Relaxed point defects in Ag2In2SiS6 (Cc)

Each is one defect in a periodic cell, named by the atoms that it adds and removes. Nearby atoms may have rearranged, and its site needn't be the most stable one. Unless it was free, the lattice is the bulk crystal's, which may come from another functional.

Si in place of one S atom (Ag12In12S35Si7, charge -1, atomic moments summing to 0.5 μB), relaxed in r2SCAN+rVV10:
66
Lattice="4.0349 0 -11.4401 -12.1657 0 0.0041 -6.0828 10.6879 0.0021" pbc="T T T"
Ag -8.093 0.611 -11.4
S -1.813 1.621 -11.437
Ag -2.039 4.102 -11.377
In -4.034 7.585 -11.373
In -3.965 0.429 -11.347
In -10.104 3.98 -11.332
Ag -8.139 7.736 -11.346
S -5.908 1.85 -10.706
S 0.141 5.395 -10.666
S -5.944 8.995 -10.66
S -3.778 5.488 -10.054
S 2.28 1.869 -10.043
S -9.902 9.016 -10.009
Ag -6.263 5.068 -9.657
Ag -12.397 8.679 -9.576
Ag -0.195 1.489 -9.524
Si -5.829 1.66 -8.593
Si -11.888 5.222 -8.554
Si -5.809 8.807 -8.555
S -6.966 0 -7.98
S -3.789 1.716 -8.016
S -9.852 5.233 -7.991
S -6.897 7.095 -7.952
S -3.766 8.904 -8.019
In -9.084 2.817 -7.891
S -0.858 3.554 -7.92
In -2.99 6.514 -7.935
In -9.146 9.987 -7.846
S -6.689 3.417 -7.736
S -12.731 6.966 -7.671
S -6.709 10.495 -7.625
S -9.991 1.804 -5.819
S -3.852 5.522 -5.846
S -10.076 9.013 -5.803
Ag -4.036 3.013 -5.692
Ag -10.15 6.535 -5.666
In 0.04 3.075 -5.626
In -6.047 6.677 -5.636
Ag -4.001 9.959 -5.587
In -12.213 10.488 -5.529
S -7.967 5.261 -4.96
S -1.906 1.688 -4.947
S -13.977 8.754 -4.941
Si -5.818 2.052 -4.317
S -11.891 5.185 -4.323
S -5.867 8.767 -4.297
Ag -8.317 2.02 -3.896
Ag -2.214 5.646 -3.922
Ag -8.396 9.23 -3.946
Si -1.736 1.838 -2.825
Si -7.816 5.429 -2.848
Si -13.854 8.965 -2.841
In -5.046 0.759 -2.267
S -11.836 1.802 -2.334
S -5.78 5.376 -2.283
S -2.778 3.578 -2.22
In -11.133 4.218 -2.169
S -8.922 7.123 -2.236
In -5.022 7.781 -2.179
S -11.854 8.938 -2.203
S -14.967 10.672 -2.224
S -8.702 3.709 -1.95
S -2.59 0.131 -1.912
S -14.779 7.259 -1.935
S -11.988 5.23 -0.08
S -5.893 8.785 -0.089

Si in place of one Ag atom (Ag11In12S36Si7, charge +3), loosely relaxed in r2SCAN+rVV10:
66
Lattice="4.0349 0 -11.4401 -12.1657 0 0.0041 -6.0828 10.6879 0.0021" pbc="T T T"
Ag -8.182 0.54 -11.359
In -10.076 3.922 -11.284
Ag -1.971 4.455 -11.295
In -4.072 7.499 -11.326
In -3.842 0.701 -10.903
S -5.998 1.885 -10.734
S -5.957 9 -10.742
S 0.269 5.45 -10.603
S -9.881 9.046 -10.085
S 2.341 1.867 -9.888
S -3.822 5.459 -9.932
Ag -0.182 1.471 -9.733
Ag -12.376 8.597 -9.691
Ag -6.315 5.106 -9.505
Si -5.836 1.69 -8.619
Si -5.809 8.863 -8.628
Si -11.806 5.245 -8.49
S -3.741 1.572 -8.218
S -3.773 8.947 -8.068
S -6.998 0.017 -8.039
S -6.975 7.204 -7.977
S -0.642 3.48 -7.86
S -9.788 5.297 -7.856
In -2.971 6.572 -7.874
In -9.034 9.784 -7.853
In -8.943 2.946 -7.826
S -12.701 6.992 -7.658
S -6.683 10.586 -7.732
S -6.534 3.403 -7.579
Ag -3.413 3.239 -6.328
S -3.818 5.585 -5.757
In -12.257 10.156 -5.777
In -6.042 6.701 -5.714
S -10.014 9.129 -5.686
Ag -4.176 9.966 -5.68
S -9.726 1.817 -5.475
In 0.061 3.147 -5.493
Ag -10.162 6.634 -5.546
S -1.865 1.684 -4.979
S -7.956 5.26 -5.049
S -14.123 8.744 -5.022
S -6.331 1.677 -4.273
S -5.976 8.765 -4.323
S -11.885 5.249 -4.242
Si -8.404 1.792 -3.713
Ag -2.228 5.661 -3.72
Ag -8.428 8.943 -3.638
Si -7.76 5.334 -2.97
Si -13.938 9.039 -2.951
Si -1.808 1.886 -2.859
S -8.911 0.184 -2.361
S -11.916 9 -2.358
S -11.938 1.791 -2.261
S -8.669 3.415 -2.272
S -5.775 5.303 -2.314
S -2.855 3.588 -2.176
In -5.147 7.76 -2.225
In -5.125 0.688 -2.14
In -11.22 4.199 -2.108
S -9.058 6.78 -2.132
S -2.722 0.166 -1.995
S -14.861 7.473 -1.881
S -5.858 1.903 -0.138
S -5.971 8.745 -0.117
S -11.958 5.214 -0.014
Ag -12.166 7.719 0.004

Si in place of one Ag atom (Ag11In12S36Si7, charge +2, atomic moments summing to 0.6 μB), loosely relaxed in r2SCAN+rVV10:
66
Lattice="4.0349 0 -11.4401 -12.1657 0 0.0041 -6.0828 10.6879 0.0021" pbc="T T T"
Ag -8.231 0.544 -11.369
Ag -8.117 7.701 -11.364
In -10.073 3.952 -11.315
Ag -1.987 4.409 -11.301
In -4.08 7.495 -11.339
In -3.891 0.67 -10.962
S -6.03 1.857 -10.717
S 0.25 5.502 -10.705
S -5.942 9.015 -10.727
S -9.883 9.055 -10.06
S 2.298 1.896 -9.951
S -3.846 5.456 -9.95
Ag -12.396 8.682 -9.732
Ag -0.189 1.624 -9.553
Ag -6.355 5.071 -9.545
Si -5.904 1.713 -8.596
Si -11.886 5.317 -8.585
Si -5.82 8.872 -8.61
S -3.806 1.63 -8.185
S -7 0.01 -7.987
S -0.924 3.67 -7.996
S -9.86 5.358 -7.983
S -6.977 7.198 -7.988
S -3.793 8.944 -8.024
In -2.984 6.551 -7.884
In -9.077 9.879 -7.844
In -9.172 2.919 -7.73
S -12.737 7.072 -7.725
S -6.7 10.586 -7.702
S -6.692 3.412 -7.615
Ag -3.48 3.208 -6.226
In 0.189 3.072 -5.777
S -3.831 5.586 -5.764
In -6.062 6.689 -5.721
S -10.022 9.107 -5.698
In -12.234 10.218 -5.715
Ag -10.187 6.596 -5.649
Ag -4.137 9.985 -5.64
S -9.574 1.748 -5.276
S -1.811 1.704 -5.027
S -7.981 5.246 -5.047
S -14.074 8.771 -4.955
S -11.897 5.175 -4.363
S -5.95 8.754 -4.324
S -6.168 1.673 -4.143
Ag -2.191 5.618 -3.769
Ag -8.413 8.949 -3.698
Si -8.26 1.73 -3.562
Si -7.752 5.317 -2.969
Si -1.745 1.879 -2.915
Si -13.863 9.002 -2.884
S -11.897 1.774 -2.266
S -5.761 5.292 -2.33
S -11.846 8.953 -2.304
S -8.803 0.124 -2.162
S -8.625 3.417 -2.182
S -2.838 3.549 -2.215
In -11.212 4.187 -2.222
S -9.047 6.777 -2.151
In -5.117 7.74 -2.231
S -2.641 0.15 -2.017
In -5.045 0.653 -2.034
S -14.825 7.416 -1.882
S -5.978 8.751 -0.152
S -5.843 1.86 -0.059
S -11.943 5.203 -0.106

Si in place of one In atom (Ag12In11S36Si7, charge +1), loosely relaxed in r2SCAN+rVV10:
66
Lattice="4.0349 0 -11.4401 -12.1657 0 0.0041 -6.0828 10.6879 0.0021" pbc="T T T"
Ag -8.077 0.661 -11.369
S -2.092 1.484 -11.429
In -10.117 4.023 -11.359
In -4.004 7.574 -11.356
Ag -8.082 7.816 -11.389
Si -3.984 0.388 -11.346
Ag -2.103 4.035 -11.329
S -5.636 1.656 -10.73
S 0.072 5.362 -10.69
S -5.903 9.022 -10.654
S -9.904 9.267 -10.174
S 2.254 1.884 -10.093
S -3.803 5.477 -10.034
Ag -6.298 5.18 -9.671
Ag -0.245 1.553 -9.557
Ag -12.403 8.638 -9.646
Si -5.717 1.639 -8.554
Si -11.898 5.246 -8.576
Si -5.784 8.807 -8.549
S -9.846 5.274 -8.064
In -9.112 2.853 -7.953
S -3.757 8.846 -7.962
S -3.738 1.788 -7.883
S -6.679 3.397 -7.868
S -0.868 3.584 -7.923
In -2.996 6.438 -7.888
S -6.944 7.141 -7.947
In -9.081 10.089 -7.869
S -12.962 10.674 -7.95
S -12.741 6.996 -7.695
S -6.66 10.534 -7.648
S -9.995 8.977 -5.857
S -9.987 1.88 -5.849
S -3.885 5.445 -5.8
Ag -10.103 6.451 -5.691
In 0.028 3.138 -5.627
In -6.044 6.674 -5.649
Ag -4.198 10.089 -5.64
In -12.13 10.253 -5.608
Ag -4.05 2.958 -5.494
S -7.934 5.225 -4.951
S -1.845 1.667 -4.929
S -14.134 8.99 -4.838
S -11.92 5.245 -4.327
S -5.872 8.743 -4.281
S -5.846 1.648 -4.245
Ag -8.299 2.294 -4.068
Ag -2.244 5.631 -3.874
Ag -8.376 9.196 -3.919
Si -1.736 1.869 -2.821
Si -7.819 5.424 -2.833
Si -13.86 8.979 -2.743
S -11.858 1.833 -2.251
S -11.799 8.859 -2.347
S -2.85 3.565 -2.23
In -11.141 4.264 -2.184
S -5.79 5.323 -2.249
S -8.907 7.128 -2.224
In -5.063 7.724 -2.17
In -5.076 0.598 -2.133
S -8.728 3.703 -1.965
S -8.747 0.042 -1.915
S -2.646 0.152 -1.929
S -14.793 7.275 -1.905
S -12.017 5.288 -0.103
S -5.898 8.829 -0.117

In in place of one S atom (Ag12In13S35Si6, charge +1), relaxed in r2SCAN+rVV10:
66
Lattice="4.0349 0 -11.4401 -12.1657 0 0.0041 -6.0828 10.6879 0.0021" pbc="T T T"
In -4 0.437 -11.313
Ag -8.165 0.562 -11.32
In -10.16 3.982 -11.33
Ag -2.04 4.082 -11.313
In -4.046 7.575 -11.347
Ag -8.178 7.696 -11.149
S -5.947 9.005 -10.686
S -5.976 1.79 -10.591
S 0.099 5.41 -10.645
S 2.239 1.885 -10.016
S -3.804 5.474 -10.019
S -9.941 9.05 -9.951
Ag -0.312 1.47 -9.859
Ag -6.288 5.094 -9.6
Ag -12.433 8.726 -9.45
Si -5.787 8.9 -8.585
Si -5.785 1.674 -8.478
Si -11.893 5.234 -8.536
S -3.709 1.756 -8.073
S -9.838 5.297 -8.008
In -3.006 6.595 -7.959
S -6.902 7.2 -7.952
S -3.738 8.986 -8.049
In -9.099 2.894 -7.907
S -0.77 3.499 -7.922
In -9.081 10.009 -7.833
S -6.673 10.63 -7.738
S -6.788 0.03 -7.629
S -6.671 3.444 -7.648
S -12.751 6.948 -7.605
Ag -3.366 3.344 -6.118
S -9.952 1.742 -5.878
S -3.885 5.722 -5.79
S -9.911 8.955 -5.779
Ag -10.242 6.492 -5.699
In 0.099 3.025 -5.615
In -6.125 6.886 -5.634
Ag -3.923 9.868 -5.599
In -11.959 10.375 -5.229
S -1.876 1.645 -4.932
S -7.942 5.291 -4.934
S -13.898 8.78 -4.881
In -5.792 3.35 -4.542
S -11.884 5.135 -4.304
S -5.826 8.881 -4.232
Ag -2.187 5.571 -3.888
Ag -8.342 9.25 -3.872
Ag -8.884 1.932 -3.683
Si -1.782 1.846 -2.806
Si -7.865 5.472 -2.8
Si -13.884 8.856 -2.77
In -5.139 0.454 -2.52
S -11.901 1.808 -2.231
S -2.868 3.566 -2.233
S -5.823 5.403 -2.246
S -8.96 7.15 -2.212
In -11.164 4.227 -2.108
In -5.017 7.844 -2.125
S -11.906 8.73 -2.085
S -15.031 10.55 -2.145
S -2.686 0.151 -1.918
S -8.708 3.713 -1.924
S -14.827 7.16 -1.909
S -5.917 1.625 -0.364
S -12.026 5.21 -0.024
S -5.899 8.765 -0.009

In in place of one S atom (Ag12In13S35Si6, charge +3), loosely relaxed in r2SCAN+rVV10:
66
Lattice="4.0349 0 -11.4401 -12.1657 0 0.0041 -6.0828 10.6879 0.0021" pbc="T T T"
Ag -8.079 0.681 -11.377
S -1.884 1.729 -11.415
In -10.113 3.98 -11.363
Ag -1.963 4.28 -11.364
In -3.958 7.543 -11.367
In -4.053 0.504 -11.272
S -6.064 8.826 -10.758
S -5.942 1.947 -10.613
S 0.195 5.469 -10.646
S 2.232 1.89 -10.032
S -3.808 5.443 -10.038
S -9.872 9.048 -10.04
Ag -12.353 8.653 -9.84
Ag -6.28 5.075 -9.572
Ag -0.257 1.732 -9.439
Si -5.834 8.845 -8.608
Si -5.817 1.628 -8.519
Si -11.835 5.304 -8.538
S -3.769 8.88 -8.193
S -9.814 5.351 -7.972
S -6.934 7.148 -7.974
S -13.093 10.646 -8.017
S -3.796 1.648 -7.929
In -9.133 2.928 -7.946
In -3.07 6.462 -7.916
In -9.052 9.943 -7.887
S -0.882 3.713 -7.839
S -12.799 7.098 -7.786
S -6.662 10.564 -7.695
S -6.694 3.377 -7.622
In -12.224 9.239 -6.166
S -10.011 1.852 -5.9
Ag -3.63 3.161 -5.883
Ag -4.18 10.052 -5.854
S -9.868 8.927 -5.773
S -3.848 5.584 -5.73
In -6.051 6.786 -5.674
In 0.041 3.131 -5.56
Ag -10.082 6.418 -5.601
S -1.849 1.621 -4.924
S -7.854 5.203 -4.938
S -14.248 8.816 -4.912
In -6.252 2.827 -4.763
S -11.878 5.244 -4.277
S -5.833 8.826 -4.325
Ag -8.83 1.969 -3.765
Ag -8.298 9.083 -3.783
Ag -2.183 5.557 -3.728
Si -1.701 1.879 -2.818
Si -7.769 5.422 -2.801
Si -13.87 9.02 -2.823
S -11.784 8.922 -2.486
S -11.805 1.891 -2.314
S -5.722 5.375 -2.301
S -2.9 3.497 -2.208
S -8.955 7.057 -2.213
In -4.977 7.808 -2.222
In -11.063 4.299 -2.119
S -14.974 10.681 -2.147
S -2.351 0.072 -1.864
S -8.627 3.682 -1.923
S -14.734 7.307 -1.882
In -4.669 0.052 -1.137
S -5.914 8.84 -0.184
Ag -12.395 7.639 -0.1
S -11.978 5.198 -0.023

In in place of one S atom (Ag12In13S35Si6, charge -1), relaxed in r2SCAN+rVV10:
66
Lattice="4.0349 0 -11.4401 -12.1657 0 0.0041 -6.0828 10.6879 0.0021" pbc="T T T"
Ag -8.129 0.596 -11.371
S -1.853 1.635 -11.375
In -4.071 7.596 -11.373
Ag -8.168 7.75 -11.369
In -3.98 0.434 -11.288
In -10.079 3.994 -11.312
Ag -2.055 4.105 -11.274
S -5.948 1.87 -10.705
S -5.976 9.016 -10.667
S 0.152 5.389 -10.625
S 2.247 1.882 -10.02
S -3.786 5.532 -10.01
S -9.905 9.005 -9.96
Ag -6.27 5.066 -9.621
Ag -12.399 8.693 -9.599
Ag -0.227 1.504 -9.488
Si -5.881 1.668 -8.595
Si -5.849 8.845 -8.562
Si -11.883 5.244 -8.508
S -3.823 1.69 -8.07
S -7.026 0.01 -8.017
In -2.966 6.659 -7.954
S -6.909 7.112 -7.961
S -3.808 9.008 -8.023
In -9.107 2.814 -7.869
S -0.86 3.577 -7.86
S -9.862 5.246 -7.903
In -9.228 9.959 -7.758
S -6.707 3.422 -7.702
S -12.707 7.008 -7.651
S -6.781 10.495 -7.605
Ag -3.492 3.239 -6.102
S -9.968 1.809 -5.78
S -3.801 5.691 -5.841
In -6.053 6.744 -5.657
S -10.254 9.184 -5.685
In 0.08 3.066 -5.577
Ag -10.132 6.692 -5.601
In -6.452 0.003 -5.456
Ag -4.049 9.96 -5.549
S -7.938 5.283 -4.965
S -1.866 1.646 -4.917
S -14.062 8.685 -4.895
In -5.542 2.967 -4.29
S -11.836 5.185 -4.3
S -5.938 8.784 -4.256
Ag -8.1 1.685 -3.916
Ag -2.145 5.651 -3.889
Ag -8.492 9.191 -3.892
Si -1.719 1.796 -2.783
Si -7.832 5.393 -2.837
Si -13.875 8.916 -2.801
In -5.065 0.866 -2.306
S -11.817 1.776 -2.314
S -2.728 3.575 -2.205
In -11.091 4.175 -2.155
S -5.81 5.368 -2.21
S -9.007 7.025 -2.197
In -5.014 7.812 -2.165
S -11.872 8.951 -2.213
S -8.65 3.573 -2.102
S -15.032 10.589 -2.141
S -2.559 0.103 -1.863
S -14.797 7.212 -1.876
S -11.951 5.229 -0.083
S -5.92 8.771 -0.073

In in place of one S atom (Ag12In13S35Si6, charge -3), loosely relaxed in r2SCAN+rVV10:
66
Lattice="4.0349 0 -11.4401 -12.1657 0 0.0041 -6.0828 10.6879 0.0021" pbc="T T T"
In -10.133 3.96 -11.36
In -4.012 7.622 -11.414
Ag -8.135 7.744 -11.38
In -3.923 0.435 -11.272
Ag -8.144 0.628 -11.346
Ag -2.1 4.037 -11.316
S -5.901 1.886 -10.751
S 0.118 5.378 -10.668
S -5.932 9.005 -10.671
S -3.77 5.551 -10.06
S -9.936 8.929 -10.051
S 2.22 1.874 -10.025
Ag -6.245 5.09 -9.691
Ag -0.277 1.557 -9.507
Ag -12.406 8.761 -9.474
Si -5.824 1.669 -8.645
Si -11.896 5.201 -8.557
Si -5.816 8.831 -8.569
S -3.756 1.548 -8.207
S -7.128 0.12 -8.056
S -9.863 5.148 -7.99
S -6.912 7.127 -7.954
S -3.797 8.933 -7.967
In -8.999 2.703 -7.872
S -0.926 3.589 -7.886
In -2.991 6.545 -7.904
S -6.623 3.453 -7.766
In -9.159 9.767 -7.844
S -12.718 6.964 -7.672
S -6.754 10.501 -7.667
S -3.956 5.378 -5.975
S -10.122 8.93 -5.818
S -9.856 1.926 -5.68
Ag -10.157 6.486 -5.716
Ag -3.954 1.441 -5.599
In 0.128 3.105 -5.649
In -5.984 6.769 -5.648
Ag -3.98 10.095 -5.519
In -6.479 0.345 -5.414
S -7.93 5.374 -4.952
S -13.968 8.8 -4.954
S -1.6 1.507 -4.901
In -5.711 3.087 -4.331
S -11.925 5.22 -4.326
S -5.859 8.834 -4.291
Ag -2.259 5.755 -4.213
Ag -8.459 9.281 -4.008
Ag -8.051 1.781 -3.549
Si -1.66 1.774 -2.788
Si -7.841 5.491 -2.831
Si -13.86 8.895 -2.849
In -5.109 0.824 -2.552
S -2.696 3.559 -2.276
S -11.777 1.828 -2.237
In -11.17 4.263 -2.174
S -5.829 5.491 -2.179
S -8.967 7.168 -2.239
In -4.966 7.907 -2.161
S -11.876 8.902 -2.211
S -14.781 7.127 -2.05
S -15.092 10.481 -2.079
S -8.743 3.769 -1.965
S -2.542 0.1 -1.889
S -12.021 5.236 -0.06
S -5.828 1.596 -0.043
S -5.868 8.812 -0.036

In in place of one S atom (Ag12In13S35Si6, charge +2, atomic moments summing to 0.7 μB), relaxed in r2SCAN+rVV10:
66
Lattice="4.0349 0 -11.4401 -12.1657 0 0.0041 -6.0828 10.6879 0.0021" pbc="T T T"
Ag -8.192 0.551 -11.406
In -10.15 4.008 -11.364
In -4.006 0.445 -11.288
Ag -2.007 4.161 -11.345
In -4.018 7.551 -11.307
Ag -8.157 7.732 -11.196
S -5.923 8.996 -10.668
S -6.003 1.775 -10.61
S 0.132 5.449 -10.643
S 2.24 1.897 -10.069
S -3.799 5.44 -9.994
S -9.918 9.052 -9.939
Ag -0.283 1.499 -9.765
Ag -6.296 5.203 -9.635
Ag -12.408 8.679 -9.471
Si -5.781 8.878 -8.562
Si -5.802 1.648 -8.511
Si -11.89 5.257 -8.533
S -3.745 1.771 -8.034
In -9.177 2.91 -7.957
S -9.843 5.324 -7.977
S -3.736 8.915 -8.01
S -0.782 3.524 -7.931
In -3.012 6.512 -7.904
S -6.921 7.197 -7.918
In -9.063 10.028 -7.823
S -6.719 3.455 -7.739
S -6.652 10.616 -7.704
S -6.82 0.031 -7.645
S -12.761 6.959 -7.594
S -9.965 1.77 -5.9
Ag -3.591 3.213 -5.943
S -3.899 5.611 -5.733
Ag -10.287 6.588 -5.676
S -9.869 9.029 -5.705
In 0.07 3.06 -5.621
In -6.073 6.875 -5.617
Ag -3.94 9.909 -5.602
In -11.959 10.371 -5.273
In -6.346 3.074 -5.037
S -1.868 1.636 -4.934
S -7.951 5.312 -4.937
S -13.903 8.833 -4.884
S -11.874 5.161 -4.307
S -5.792 8.863 -4.21
Ag -8.757 1.932 -3.773
Ag -2.176 5.58 -3.841
Ag -8.282 9.175 -3.77
Si -1.742 1.865 -2.819
Si -7.813 5.437 -2.781
Si -13.875 8.904 -2.772
In -5.058 0.497 -2.296
S -11.856 1.822 -2.276
S -5.769 5.353 -2.297
S -2.869 3.555 -2.248
S -8.941 7.097 -2.179
S -14.981 10.611 -2.15
In -11.123 4.24 -2.124
In -5.011 7.783 -2.109
S -11.861 8.782 -2.149
S -2.608 0.16 -1.888
S -8.676 3.672 -1.945
S -14.784 7.206 -1.891
S -5.915 1.67 -0.247
S -12.016 5.239 -0.062
S -5.883 8.758 -0.012

In in place of one S atom (Ag12In13S35Si6, charge -2, atomic moments summing to 0.6 μB), relaxed in r2SCAN+rVV10:
66
Lattice="4.0349 0 -11.4401 -12.1657 0 0.0041 -6.0828 10.6879 0.0021" pbc="T T T"
S -1.849 1.605 -11.382
In -10.123 3.973 -11.365
In -4.05 7.592 -11.417
Ag -8.13 7.747 -11.415
In -3.994 0.422 -11.257
Ag -8.17 0.557 -11.296
Ag -2.089 4.065 -11.29
S -5.962 1.883 -10.759
S 0.123 5.376 -10.654
S -5.943 9.011 -10.683
S -9.95 8.908 -10.064
S 2.232 1.883 -10.025
S -3.793 5.54 -10.044
Ag -6.279 5.092 -9.666
Ag -0.229 1.549 -9.469
Ag -12.427 8.743 -9.504
Si -5.848 1.662 -8.657
Si -5.824 8.83 -8.581
Si -11.883 5.207 -8.541
S -3.757 1.552 -8.294
S -7.085 0.084 -8.022
S -9.846 5.172 -7.982
S -6.926 7.127 -7.962
S -3.804 8.948 -7.98
In -9.003 2.731 -7.868
S -0.878 3.572 -7.857
In -2.987 6.571 -7.919
In -9.168 9.773 -7.873
S -6.616 3.436 -7.74
S -12.716 6.967 -7.664
S -6.767 10.488 -7.658
S -3.93 5.435 -5.96
Ag -3.856 1.687 -5.788
S -10.127 8.922 -5.824
S -9.791 1.914 -5.661
Ag -10.12 6.452 -5.67
In -5.986 6.789 -5.667
In 0.18 3.095 -5.628
In -6.175 0.13 -5.458
Ag -4.005 10.093 -5.536
S -7.874 5.301 -4.957
S -13.977 8.846 -4.962
S -1.585 1.51 -4.905
In -5.57 3.159 -4.321
S -11.901 5.197 -4.297
S -5.881 8.839 -4.288
Ag -2.246 5.722 -4.157
Ag -8.459 9.265 -3.99
Ag -7.904 1.726 -3.59
Si -13.883 8.931 -2.856
Si -1.741 1.81 -2.801
Si -7.842 5.46 -2.833
In -5.303 0.92 -2.387
S -2.751 3.604 -2.287
S -8.97 7.143 -2.263
S -11.878 1.79 -2.178
In -11.155 4.196 -2.156
S -5.829 5.447 -2.172
In -4.991 7.872 -2.181
S -11.891 8.985 -2.223
S -15.097 10.53 -2.104
S -2.754 0.164 -1.98
S -8.722 3.716 -1.994
S -14.786 7.166 -2.041
S -12.007 5.239 -0.078
S -5.902 8.775 -0.064

In in place of one Ag atom (Ag11In13S36Si6, charge +2), loosely relaxed in r2SCAN+rVV10:
66
Lattice="4.0349 0 -11.4401 -12.1657 0 0.0041 -6.0828 10.6879 0.0021" pbc="T T T"
In -3.993 0.366 -11.36
In -10.122 4.107 -11.404
Ag -2.043 4.186 -11.36
In -4.105 7.554 -11.351
Ag -8.1 7.755 -11.355
S -6.025 1.751 -10.674
S 0.125 5.458 -10.67
S -5.935 9.055 -10.663
S 2.281 1.913 -10.076
S -3.795 5.491 -10.033
S -9.9 8.994 -10.009
Ag -0.277 1.474 -9.612
Ag -6.276 5.129 -9.563
Ag -12.371 8.651 -9.495
Si -11.875 5.243 -8.561
Si -5.829 1.646 -8.517
Si -5.798 8.831 -8.549
S -3.772 1.71 -8.084
S -0.792 3.528 -7.967
S -9.821 5.285 -8.049
S -3.752 8.866 -8.025
In -3.012 6.459 -7.872
S -6.931 7.15 -7.942
In -9.081 9.981 -7.874
S -13.055 10.686 -7.888
In -9.055 2.906 -7.838
S -6.645 3.416 -7.681
S -12.752 6.944 -7.624
S -6.669 10.549 -7.642
S -9.955 1.862 -5.799
S -3.9 5.431 -5.808
S -9.975 8.973 -5.801
Ag -4.016 2.911 -5.707
In 0.058 3.117 -5.655
Ag -10.128 6.459 -5.659
Ag -4.035 10.042 -5.668
In -6.047 6.685 -5.639
In -12.117 10.213 -5.58
S -1.842 1.666 -4.953
S -7.939 5.24 -4.942
S -14.038 8.79 -4.934
S -5.782 1.648 -4.309
S -11.923 5.199 -4.303
S -5.847 8.808 -4.323
Ag -8.281 2.045 -3.902
Ag -2.257 5.644 -3.903
Ag -8.347 9.146 -3.885
Si -1.776 1.888 -2.862
Si -7.807 5.433 -2.836
Si -13.898 8.993 -2.832
S -11.858 8.96 -2.269
S -11.884 1.833 -2.241
S -2.886 3.564 -2.238
In -11.04 4.35 -2.158
S -5.783 5.455 -2.234
S -8.973 7.101 -2.218
In -5.001 7.843 -2.226
S -15.025 10.684 -2.214
In -5.039 0.677 -2.149
S -2.572 0.149 -1.916
S -8.668 3.693 -1.941
S -14.778 7.279 -1.916
S -5.929 1.695 -0.08
S -11.961 5.248 -0.054
In -12.25 0.691 -0.033
S -5.907 8.902 -0.04

In in place of one Ag atom (Ag11In13S36Si6, charge +1, atomic moments summing to 0.7 μB), relaxed in r2SCAN+rVV10:
66
Lattice="4.0349 0 -11.4401 -12.1657 0 0.0041 -6.0828 10.6879 0.0021" pbc="T T T"
In -4 0.424 -11.352
In -8.229 0.574 -11.415
In -10.135 4.124 -11.372
Ag -2.048 4.192 -11.375
Ag -8.092 7.79 -11.353
In -4.072 7.459 -11.346
S -5.94 1.879 -10.678
S 0.103 5.478 -10.657
S -5.884 9.011 -10.68
S 2.208 2.032 -9.998
S -3.829 5.404 -9.996
S -9.886 9.032 -10.015
Ag -0.284 1.541 -9.587
Ag -6.329 5.103 -9.561
Ag -12.358 8.638 -9.531
Si -5.783 8.824 -8.566
Si -5.81 1.686 -8.548
Si -11.891 5.271 -8.543
S -3.764 1.728 -8.038
S -9.84 5.348 -8.028
S -3.751 8.846 -8
S -6.931 0.005 -7.942
S -0.831 3.58 -7.921
In -3.013 6.433 -7.883
S -6.933 7.155 -7.949
In -9.072 10.006 -7.876
In -9.095 2.958 -7.826
S -6.655 10.551 -7.67
S -6.667 3.412 -7.648
S -12.769 6.974 -7.617
S -9.976 1.88 -5.789
S -3.908 5.426 -5.81
S -9.962 9.016 -5.792
Ag -4.047 2.92 -5.677
Ag -10.14 6.51 -5.654
In -6.056 6.674 -5.653
Ag -4.051 10.056 -5.652
In 0.046 3.138 -5.614
In -12.121 10.243 -5.617
S -1.862 1.688 -4.953
S -7.966 5.24 -4.972
S -14.034 8.821 -4.938
S -5.814 1.655 -4.302
S -11.921 5.25 -4.31
S -5.821 8.756 -4.3
Ag -8.313 2.025 -3.888
Ag -2.257 5.637 -3.929
Ag -8.315 9.149 -3.872
Si -1.743 1.903 -2.858
Si -7.809 5.392 -2.865
Si -13.889 8.996 -2.831
S -11.852 1.89 -2.295
S -5.769 5.307 -2.326
S -11.845 8.963 -2.279
In -5.018 0.681 -2.162
S -2.863 3.575 -2.226
In -11.08 4.355 -2.162
S -8.936 7.077 -2.229
In -4.989 7.689 -2.23
S -15.028 10.668 -2.197
S -8.702 3.689 -1.952
S -2.566 0.161 -1.936
S -14.736 7.254 -1.939
S -5.905 1.693 -0.09
S -11.978 5.282 -0.061
S -5.859 8.595 -0.067

In in place of one Si atom (Ag12In13S36Si5, charge -1), loosely relaxed in r2SCAN+rVV10:
66
Lattice="4.0349 0 -11.4401 -12.1657 0 0.0041 -6.0828 10.6879 0.0021" pbc="T T T"
In -4.02 0.491 -11.361
Ag -2.05 4.159 -11.364
Ag -8.083 0.607 -11.332
In -10.108 4.003 -11.332
In -4.015 7.563 -11.319
Ag -8.138 7.794 -11.325
S -5.923 1.95 -10.954
S 0.133 5.426 -10.677
S -5.918 9.006 -10.656
S 2.316 1.931 -9.995
S -3.844 5.437 -10.03
S -9.909 9.085 -10.006
Ag -0.201 1.513 -9.621
Ag -6.368 5.065 -9.622
Ag -12.406 8.752 -9.535
In -5.778 1.773 -8.569
Si -11.879 5.27 -8.561
Si -5.789 8.815 -8.546
S -3.454 1.757 -8.052
S -9.851 5.345 -8.031
S -3.757 8.783 -8
S -0.796 3.573 -7.939
In -3.019 6.38 -7.885
S -6.963 7.174 -7.939
In -9.036 10.047 -7.865
S -13.23 10.622 -7.851
In -9.074 2.937 -7.832
S -12.786 6.969 -7.674
S -6.597 10.548 -7.646
S -6.774 3.685 -7.508
S -9.992 1.875 -5.781
S -3.908 5.401 -5.793
S -9.971 8.99 -5.818
Ag -4.097 2.883 -5.741
Ag -10.168 6.485 -5.657
In -6.057 6.664 -5.661
Ag -3.999 10.044 -5.652
In -12.176 10.166 -5.686
In 0.019 3.103 -5.617
S -1.901 1.686 -4.948
S -7.978 5.297 -4.921
S -14.034 8.699 -4.918
S -5.841 1.585 -4.355
S -11.922 5.202 -4.292
S -5.812 8.76 -4.319
Ag -8.32 2.028 -3.876
Ag -2.26 5.6 -3.876
Ag -8.317 9.164 -3.909
Si -1.742 1.866 -2.847
Si -7.82 5.471 -2.828
Si -13.889 8.943 -2.826
S -11.872 1.819 -2.313
S -5.782 5.402 -2.277
S -11.847 8.909 -2.279
In -5.026 0.635 -2.217
S -2.858 3.544 -2.204
In -11.104 4.211 -2.154
S -8.933 7.144 -2.181
In -5.021 7.804 -2.167
S -14.987 10.639 -2.239
S -2.602 0.131 -1.956
S -8.676 3.731 -1.964
S -14.78 7.244 -1.897
S -5.856 1.662 -0.128
S -12.009 5.279 -0.111
S -5.897 8.795 -0.072
